Relaxed crystal structures

RuIrSn6 (P63/mmc), relaxed in r2SCAN:
{"group": "P6_3/mmc", "cell": {"a": 8.804, "c": 6.243}, "sites": [["Ru", "2c", "1/3", "2/3", 0.25], ["Ir", "2d", "1/3", "2/3", 0.75], ["Sn", "12k", 0.1914, 0.3828, 0.0015]]}

RuIrSn6 (P-1), relaxed in r2SCAN:
{"group": "P-1", "cell": {"a": 9.373, "b": 8.211, "c": 28.679, "alpha": 92.14, "beta": 87.48, "gamma": 55.12}, "sites": [["Ru", "2i", 0.9115, 0.1676, 0.0361], ["Ir", "2i", 0.568, 0.8543, 0.0362], ["Ru", "2i", 0.0645, 0.5348, 0.1158], ["Ir", "2i", 0.3761, 0.5351, 0.1155], ["Ru", "2i", 0.5203, 0.9074, 0.1965], ["Ru", "2i", 0.8664, 0.2147, 0.1964], ["Ir", "2i", 1.0029, 0.9236, 0.2677], ["Ir", "2i", 0.3429, 0.2439, 0.2695], ["Ru", "2i", 0.4966, 0.6073, 0.3461], ["Ir", "2i", 0.8138, 0.6071, 0.3453], ["Sn", "2i", 0.2487, -0.0014, 0], ["Sn", "2i", 0.7198, 0.8593, 0.1167], ["Sn", "2i", 0.3908, 0.862, 0.1167], ["Sn", "2i", 0.719, 0.2092, 0.1161], ["Sn", "2i", 0.0417, 0.2117, 0.116], ["Sn", "2i", 0.8562, 0.5578, 0.1903], ["Sn", "2i", 0.5362, 0.5591, 0.1913], ["Sn", "2i", 0.5811, 0.5083, 0.0402], ["Sn", "2i", 0.9042, 0.5086, 0.0412], ["Sn", "2i", 0.0708, 0.8078, 0.1723], ["Sn", "2i", 0.3255, 0.2989, 0.1731], ["Sn", "2i", 0.3557, 0.2673, 0.0578], ["Sn", "2i", 0.1044, 0.7698, 0.0575], ["Sn", "2i", 0.1837, 0.0708, 0.2305], ["Sn", "2i", 0.6833, 0.0712, 0.2309], ["Sn", "2i", 0.1592, -0.0666, 0.3451], ["Sn", "2i", 0.8317, -0.071, 0.3484], ["Sn", "2i", 0.1427, 0.2907, 0.3477], ["Sn", "2i", 0.4836, 0.2871, 0.3477], ["Sn", "2i", 0.2739, 0.6556, 0.4211], ["Sn", "2i", 0.9385, 0.6622, 0.4289], ["Sn", "2i", 0.0098, 0.586, 0.2696], ["Sn", "2i", 0.3378, 0.5833, 0.271], ["Sn", "2i", 0.5341, 0.8292, 0.4106], ["Sn", "2i", 0.755, 0.3815, 0.4086], ["Sn", "2i", 0.7869, 0.3439, 0.2889], ["Sn", "2i", 0.5404, 0.8402, 0.2899], ["Sn", "2i", 0.4478, 0.3454, 0.4952], ["Sn", "2i", 0.2422, 0.2323, 0.4467], ["Sn", "2i", 0.8269, 0.0223, 0.4996]]}

RuIrSn6 (I4122), relaxed in r2SCAN:
{"group": "I4_122", "cell": {"a": 6.339, "c": 34.948}, "sites": [["Ru", "8c", 0, 0, 0.2901], ["Ir", "8c", 0, 0, 0.2081], ["Sn", "8d", 0.1591, 0.1591, 0], ["Sn", "8e", 0.6591, 0.3409, 0], ["Sn", "16g", 0.1853, 0.8183, 0.0843], ["Sn", "16g", 0.319, 0.313, 0.084]]}

RuIrSn6 (C2/m), relaxed in r2SCAN:
{"group": "C2/m", "cell": {"a": 6.347, "b": 17.441, "c": 6.339, "beta": 89.95}, "sites": [["Ru", "4g", 0, 0.0817, 0], ["Ir", "4h", 0, 0.4177, 0.5], ["Sn", "4i", 0.1568, 0, 0.3393], ["Sn", "4i", 0.339, 0, 0.8438], ["Sn", "8j", 0.3148, 0.1678, 0.1824], ["Sn", "8j", 0.1801, 0.1686, 0.6847]]}

RuIrSn6 (P-1), relaxed in r2SCAN:
{"group": "P-1", "cell": {"a": 9.402, "b": 8.203, "c": 29.17, "alpha": 99.02, "beta": 88.99, "gamma": 54.72}, "sites": [["Ru", "2i", 0.9039, 0.1881, 0.0362], ["Ir", "2i", 0.5601, 0.8752, 0.0363], ["Ru", "2i", 0.0399, 0.6009, 0.116], ["Ir", "2i", 0.3517, 0.601, 0.1159], ["Ru", "2i", 0.4787, 0.0193, 0.1968], ["Ru", "2i", 0.825, 0.3262, 0.1968], ["Ir", "2i", 0.9442, 0.0758, 0.2685], ["Ir", "2i", 0.286, 0.3965, 0.2699], ["Ru", "2i", 0.4188, 0.8052, 0.347], ["Ir", "2i", 0.733, 0.8066, 0.346], ["Sn", "2i", 0.2486, -0.0014, -0.0001], ["Sn", "2i", 0.6944, 0.9262, 0.1169], ["Sn", "2i", 0.3662, 0.9285, 0.1169], ["Sn", "2i", 0.6954, 0.2745, 0.1163], ["Sn", "2i", 0.0164, 0.2783, 0.1162], ["Sn", "2i", 0.8176, 0.6662, 0.1909], ["Sn", "2i", 0.4959, 0.6684, 0.1917], ["Sn", "2i", 0.896, 0.5317, 0.0412], ["Sn", "2i", 0.572, 0.5316, 0.0403], ["Sn", "2i", 0.0346, 0.9049, 0.1728], ["Sn", "2i", 0.2886, 0.3978, 0.1734], ["Sn", "2i", 0.0924, 0.8023, 0.0577], ["Sn", "2i", 0.3432, 0.301, 0.0579], ["Sn", "2i", 0.1339, 0.2035, 0.231], ["Sn", "2i", 0.6334, 0.2037, 0.2316], ["Sn", "2i", 0.0851, 0.1316, 0.3435], ["Sn", "2i", 0.7563, 0.1277, 0.351], ["Sn", "2i", 0.0771, 0.4867, 0.35], ["Sn", "2i", 0.4064, 0.4893, 0.3516], ["Sn", "2i", 0.2807, 0.7334, 0.2714], ["Sn", "2i", 0.9505, 0.7394, 0.2713], ["Sn", "2i", 0.1699, 0.9393, 0.4265], ["Sn", "2i", 0.8862, 0.8601, 0.4243], ["Sn", "2i", 0.4793, 0.0027, 0.2893], ["Sn", "2i", 0.7251, 0.5082, 0.2893], ["Sn", "2i", 0.4204, 0.1001, 0.406], ["Sn", "2i", 0.6708, 0.621, 0.4062], ["Sn", "2i", -0.0654, 0.3924, 0.4737], ["Sn", "2i", 0.3648, 0.5174, 0.4638], ["Sn", "2i", 0.4163, -0.1203, 0.5002]]}

RuIrSn6 (P4/n), relaxed in r2SCAN:
{"group": "P4/n", "origin": 2, "cell": {"a": 6.344, "c": 35.716}, "sites": [["Ru", "2c", 0.25, 0.25, 0.1726], ["Ru", "2c", 0.25, 0.25, 0.2555], ["Ru", "2c", 0.25, 0.25, 0.3393], ["Ru", "2c", 0.25, 0.25, 0.6656], ["Ir", "2a", 0.25, 0.75, 0], ["Ir", "2c", 0.25, 0.25, 0.0889], ["Ir", "2c", 0.25, 0.25, 0.4996], ["Ir", "2c", 0.25, 0.25, 0.906], ["Sn", "8g", 0.0005, 0.5038, 0.0447], ["Sn", "8g", -0.005, 0.472, 0.7861], ["Sn", "8g", 0.0611, 0.5658, 0.3782], ["Sn", "8g", 0.0799, 0.5817, 0.4599], ["Sn", "8g", 0.083, 0.5931, 0.7018], ["Sn", "8g", 0.0831, 0.5931, 0.8704]]}

RuIrSn6 (Cmce), no spin, relaxed in r2SCAN:
{"group": "Cmce", "cell": {"a": 35.432, "b": 6.357, "c": 6.37}, "sites": [["Ir", "8d", 0.0413, 0, 0], ["Ru", "8d", 0.2029, 0, 0], ["Sn", "8e", 0.25, 0.2457, 0.25], ["Sn", "8f", 0, 0.1589, 0.3408], ["Sn", "16g", 0.0813, 0.1703, 0.6701], ["Sn", "16g", 0.164, 0.1804, 0.6803]]}

RuIrSn6 (P4/n), relaxed in PBEsol:
{"group": "P4/n", "origin": 2, "cell": {"a": 6.341, "c": 35.078}, "sites": [["Ru", "2c", 0.25, 0.25, 0.1729], ["Ru", "2c", 0.25, 0.25, 0.2561], ["Ru", "2c", 0.25, 0.25, 0.3392], ["Ru", "2c", 0.25, 0.25, 0.6665], ["Ir", "2a", 0.25, 0.75, 0], ["Ir", "2c", 0.25, 0.25, 0.0896], ["Ir", "2c", 0.25, 0.25, 0.4993], ["Ir", "2c", 0.25, 0.25, 0.905], ["Sn", "8g", 0.0012, 0.5047, 0.0452], ["Sn", "8g", -0.0614, 0.4341, 0.7856], ["Sn", "8g", 0.0702, 0.5756, 0.3768], ["Sn", "8g", 0.0801, 0.5828, 0.4599], ["Sn", "8g", 0.0841, 0.5914, 0.7028], ["Sn", "8g", 0.0836, 0.5919, 0.8688]]}
